Relaxed structures: P-3m1 MgI2(01-11) on R-3m NaYS2(10-14)

4 cells of MgI2(01-11) on 4 of NaYS2(10-14), with [1-213] along [1-210]; the film is strained by +0.1% and −1.9% in the plane and +0.7% along its normal. The learned potential PET-MAD placed the film on the substrate, for up to three pairs of terminations. DFT then relaxed up to 6 Å on each side of the interface, with the rest of the substrate held and the rest of the film rigid, and the same atoms of each slab alone.

The interface (48 I, 24 Mg, 28 Na, 56 S and 28 Y atoms), relaxed in r2SCAN+rVV10:
184
Lattice="-7.9174 0 0 -3.9587 -15.9837 0 0 0 50.4" pbc="T T F"
S -9.894 -9.638 6.784
S -5.935 -9.638 6.784
S -5.935 -1.646 6.784
S -1.977 -1.646 6.784
Na -7.914 -11.736 6.905
Na -3.955 -11.736 6.905
Na -7.914 -3.744 6.905
Na -3.955 -3.744 6.905
S -9.896 -13.931 6.982
S -5.938 -13.931 6.982
S -5.938 -5.939 6.982
S -1.979 -5.939 6.982
Y -7.916 -15.858 7.067
Y -3.957 -15.858 7.067
Y -7.916 -7.866 7.067
Y -3.957 -7.866 7.067
S -7.917 -15.692 9.708
S -3.959 -15.692 9.708
Y -9.897 -13.774 9.713
Y -5.938 -13.774 9.713
Na -9.898 -9.815 9.701
Na -5.94 -9.815 9.701
S -7.917 -7.7 9.708
S -3.959 -7.7 9.708
Y -5.938 -5.782 9.713
Y -1.979 -5.782 9.713
Na -5.94 -1.823 9.701
Na -1.981 -1.823 9.701
S -7.918 -11.899 9.803
S -3.96 -11.899 9.803
S -7.918 -3.907 9.803
S -3.96 -3.907 9.803
Na -7.917 -15.835 12.544
Na -3.959 -15.835 12.544
S -9.897 -13.736 12.473
S -5.938 -13.736 12.473
Y -7.917 -11.84 12.544
Y -3.959 -11.84 12.544
Na -7.917 -7.844 12.544
Na -3.959 -7.844 12.544
S -5.938 -5.744 12.473
S -1.979 -5.744 12.473
Y -7.917 -3.848 12.544
Y -3.959 -3.848 12.544
S -9.897 -9.943 12.615
S -5.938 -9.943 12.615
S -5.938 -1.951 12.615
S -1.979 -1.951 12.615
S -7.917 -11.775 15.286
S -3.959 -11.775 15.286
S -7.917 -3.783 15.286
S -3.959 -3.783 15.286
S -7.917 -15.974 15.427
S -3.959 -15.974 15.427
Na -9.897 -13.875 15.356
Na -5.938 -13.875 15.356
Y -9.897 -9.879 15.356
Y -5.938 -9.879 15.356
S -7.917 -7.982 15.427
S -3.959 -7.982 15.427
Na -5.938 -5.883 15.356
Na -1.979 -5.883 15.356
Y -5.938 -1.887 15.356
Y -1.979 -1.887 15.356
S -9.897 -9.814 18.098
S -5.938 -9.814 18.098
S -5.938 -1.822 18.098
S -1.979 -1.822 18.098
Y -7.917 -15.91 18.169
Y -3.959 -15.91 18.169
S -9.897 -14.013 18.239
S -5.938 -14.013 18.239
Na -7.917 -11.914 18.169
Na -3.959 -11.914 18.169
Y -7.917 -7.918 18.169
Y -3.959 -7.918 18.169
S -5.938 -6.021 18.239
S -1.979 -6.021 18.239
Na -7.917 -3.922 18.169
Na -3.959 -3.922 18.169
S -7.902 -15.84 20.919
S -3.931 -15.845 20.903
S -7.933 -7.851 20.901
S -3.986 -7.859 20.904
Y -5.906 -13.984 21.017
Y -9.86 -13.937 20.977
S -3.966 -12.059 21.006
Na -9.869 -9.97 20.953
Na -5.939 -9.947 21.01
Y -5.965 -5.985 20.999
Y -2.017 -5.964 20.971
S -7.926 -4.079 20.987
S -4.028 -4.079 21.046
Na -2.009 -1.957 20.958
Na -5.941 -1.944 20.99
S -7.831 -12.07 21.066
S -9.835 -13.803 23.641
Y -8.071 -3.92 23.649
Y -3.829 -11.863 23.693
S -9.813 -10.088 23.72
S -2.046 -5.851 23.663
S -2.048 -2.097 23.732
Y -7.917 -11.92 23.778
Na -8 -8.021 23.765
Na -3.873 -8.034 23.763
S -6.033 -5.866 23.845
Y -3.955 -3.922 23.751
Na -7.902 -0.024 23.764
S -5.815 -13.859 23.894
S -6.027 -2.125 23.933
Na -7.924 -15.973 23.984
S -5.907 -10.081 24.009
Mg -6.346 -2.12 26.398
Mg -5.318 -14.058 26.527
Mg -5.821 -9.955 26.543
Mg -6.149 -6.077 26.455
I -10.62 -15.464 26.758
I -3.617 -11.779 26.762
I -4.002 -7.801 26.802
I -8.31 -4.117 26.751
I -8.058 -8.183 26.943
I -4.276 -3.912 26.902
I -7.616 -12.296 26.974
I -2.671 -0.395 27.206
I -5.575 -9.905 29.74
I -4.672 -13.824 29.798
I -6.366 -5.837 29.823
I -7.424 -1.825 29.87
Mg -1.992 -0.326 30.119
Mg -7.829 -8.256 30.208
Mg -7.001 -12.318 30.31
Mg -8.699 -4.255 30.34
I -9.415 -10.727 30.439
I -2.344 -6.713 30.387
I -8.483 -14.774 30.511
I -3.375 -2.82 30.504
I -6.55 -12.178 33.121
I -7.539 -8.182 33.121
I -8.529 -4.186 33.121
I -1.601 -0.19 33.121
Mg -8.014 -14.678 33.417
Mg -9.003 -10.682 33.417
Mg -2.076 -6.686 33.417
Mg -3.065 -2.69 33.417
I -10.468 -13.181 33.714
I -3.54 -9.185 33.714
I -4.53 -5.189 33.714
I -5.519 -1.193 33.714
I -7.653 -14.606 36.333
I -8.643 -10.61 36.333
I -1.715 -6.614 36.333
I -2.705 -2.618 36.333
Mg -10.107 -13.11 36.628
Mg -3.179 -9.114 36.628
Mg -4.169 -5.118 36.628
Mg -5.159 -1.123 36.628
I -11.571 -15.609 36.926
I -4.644 -11.613 36.926
I -5.633 -7.617 36.926
I -6.623 -3.621 36.926
I -9.756 -13.021 39.545
I -2.828 -9.025 39.545
I -3.818 -5.03 39.545
I -4.807 -1.034 39.545
Mg -11.213 -15.512 39.837
Mg -4.285 -11.517 39.837
Mg -5.275 -7.521 39.837
Mg -6.264 -3.525 39.837
I -5.795 -14.026 40.002
I -6.784 -10.03 40.002
I -7.774 -6.034 40.002
I -0.846 -2.038 40.002
I -10.925 -15.44 42.74
I -3.997 -11.444 42.74
I -4.987 -7.448 42.74
I -5.976 -3.452 42.74
Mg -5.58 -13.971 42.824
Mg -6.57 -9.975 42.824
Mg -7.559 -5.979 42.824
Mg -0.632 -1.983 42.824
I -7.722 -12.388 43.643
I -8.711 -8.392 43.643
I -1.784 -4.396 43.643
I -2.773 -0.4 43.643

The strained slab of P-3m1 MgI2(01-11) alone (48 I and 24 Mg atoms), relaxed in r2SCAN+rVV10:
72
Lattice="-7.9174 0 0 -3.9587 -15.9837 0 0 0 30.72" pbc="T T F"
I -10.391 -15.393 6.737
I -3.464 -11.397 6.737
I -4.453 -7.401 6.737
I -5.443 -3.405 6.737
Mg -4.619 -13.807 7.556
I -7.187 -12.343 7.643
Mg -5.609 -9.811 7.556
I -8.177 -8.347 7.643
Mg -6.598 -5.815 7.556
I -1.249 -4.351 7.643
Mg -7.588 -1.82 7.556
I -2.239 -0.355 7.643
I -4.404 -13.763 10.379
I -5.394 -9.767 10.379
I -6.384 -5.771 10.379
I -7.373 -1.775 10.379
Mg -6.904 -12.275 10.542
Mg -7.893 -8.279 10.542
Mg -8.883 -4.283 10.542
Mg -1.955 -0.287 10.542
I -8.356 -14.768 10.843
I -9.345 -10.772 10.843
I -2.418 -6.776 10.843
I -3.407 -2.78 10.843
I -6.547 -12.183 13.461
I -7.537 -8.187 13.461
I -8.526 -4.191 13.461
I -1.599 -0.195 13.461
Mg -8.011 -14.683 13.757
Mg -9.001 -10.687 13.757
Mg -2.073 -6.691 13.757
Mg -3.063 -2.696 13.757
I -10.465 -13.186 14.055
I -3.537 -9.19 14.055
I -4.527 -5.194 14.055
I -5.517 -1.198 14.055
I -7.651 -14.611 16.673
I -8.64 -10.615 16.673
I -1.713 -6.62 16.673
I -2.702 -2.624 16.673
Mg -10.104 -13.116 16.969
Mg -3.177 -9.12 16.969
Mg -4.166 -5.124 16.969
Mg -5.156 -1.128 16.969
I -11.569 -15.614 17.266
I -4.641 -11.618 17.266
I -5.63 -7.622 17.266
I -6.62 -3.626 17.266
I -9.753 -13.027 19.886
I -2.825 -9.031 19.886
I -3.815 -5.035 19.886
I -4.805 -1.039 19.886
Mg -11.21 -15.518 20.177
Mg -4.282 -11.522 20.177
Mg -5.272 -7.526 20.177
Mg -6.262 -3.53 20.177
I -5.792 -14.031 20.343
I -6.782 -10.035 20.343
I -7.771 -6.04 20.343
I -0.844 -2.043 20.343
I -10.922 -15.445 23.081
I -3.994 -11.449 23.081
I -4.984 -7.453 23.081
I -5.974 -3.457 23.081
Mg -5.577 -13.976 23.165
Mg -6.567 -9.981 23.165
Mg -7.557 -5.985 23.165
Mg -0.629 -1.989 23.165
I -7.719 -12.393 23.983
I -8.709 -8.397 23.983
I -1.781 -4.401 23.983
I -2.771 -0.405 23.983
